Relaxed crystal structures

K3LuV2O8 (P-3m1), relaxed in r2SCAN+rVV10:
{"group": "P-3m1", "cell": {"a": 5.833, "c": 7.418}, "sites": [["K", "1a", 0, 0, 0], ["K", "2d", "1/3", "2/3", 0.3235], ["Lu", "1b", 0, 0, 0.5], ["V", "2d", "1/3", "2/3", 0.7614], ["O", "2d", "1/3", "2/3", 0.983], ["O", "6i", 0.1732, 0.8268, 0.6775]]}

Tl3LuV2O8 (P-3m1), relaxed in r2SCAN+rVV10:
{"group": "P-3m1", "cell": {"a": 5.898, "c": 7.58}, "sites": [["Tl", "1a", 0, 0, 0], ["Tl", "2d", "1/3", "2/3", 0.2974], ["Lu", "1b", 0, 0, 0.5], ["V", "2d", "1/3", "2/3", 0.7495], ["O", "2d", "1/3", "2/3", 0.968], ["O", "6i", 0.1728, 0.8272, 0.6751]]}

Cs3LaV2O8 (P-3m1), relaxed in r2SCAN+rVV10:
{"group": "P-3m1", "cell": {"a": 6.225, "c": 8.234}, "sites": [["Cs", "1a", 0, 0, 0], ["Cs", "2d", "1/3", "2/3", 0.2887], ["La", "1b", 0, 0, 0.5], ["V", "2d", "1/3", "2/3", 0.7401], ["O", "2d", "1/3", "2/3", 0.9408], ["O", "6i", 0.1813, 0.8187, 0.6704]]}

Cs3KV2O6F2 (P-3m1), relaxed in r2SCAN+rVV10:
{"group": "P-3m1", "cell": {"a": 6.263, "c": 8.318}, "sites": [["Cs", "1a", 0, 0, 0], ["Cs", "2d", "1/3", "2/3", 0.3453], ["K", "1b", 0, 0, 0.5], ["V", "2d", "1/3", "2/3", 0.7778], ["F", "2d", "1/3", "2/3", 0.9967], ["O", "6i", 0.1882, 0.8118, 0.7103]]}

Cs3TlV2O6F2 (P-3m1), relaxed in r2SCAN+rVV10:
{"group": "P-3m1", "cell": {"a": 6.297, "c": 8.393}, "sites": [["Cs", "1a", 0, 0, 0], ["Cs", "2d", "1/3", "2/3", 0.3465], ["Tl", "1b", 0, 0, 0.5], ["V", "2d", "1/3", "2/3", 0.7844], ["F", "2d", "1/3", "2/3", 0.0012], ["O", "6i", 0.1888, 0.8112, 0.7178]]}

NaTl3V2O6F2 (P-3m1), relaxed in r2SCAN+rVV10:
{"group": "P-3m1", "cell": {"a": 5.851, "c": 7.797}, "sites": [["Tl", "1a", 0, 0, 0], ["Tl", "2d", "1/3", "2/3", 0.3503], ["Na", "1b", 0, 0, 0.5], ["V", "2d", "1/3", "2/3", 0.7777], ["F", "2d", "1/3", "2/3", 0.0108], ["O", "6i", 0.1776, 0.8224, 0.7062]]}

Cs3TlV2O6F2 (Cm), no spin, relaxed in r2SCAN+rVV10:
{"group": "Cm", "cell": {"a": 10.933, "b": 6.299, "c": 8.375, "beta": 90.57}, "sites": [["Cs", "2a", 0.99, 0, 0], ["Cs", "2a", 0.3367, 0, 0.3423], ["Cs", "2a", 0.6677, 0, 0.6557], ["Tl", "2a", 0.0057, 0, 0.5002], ["V", "2a", 0.3374, 0, 0.7827], ["V", "2a", 0.6706, 0, 0.2167], ["F", "2a", 0.3687, 0, -0.0032], ["F", "2a", 0.69, 0, 0.0012], ["O", "2a", 0.1873, 0, 0.7459], ["O", "4b", 0.4004, 0.2171, 0.7024], ["O", "2a", 0.8101, 0, 0.302], ["O", "4b", 0.5944, 0.2166, 0.2734]]}
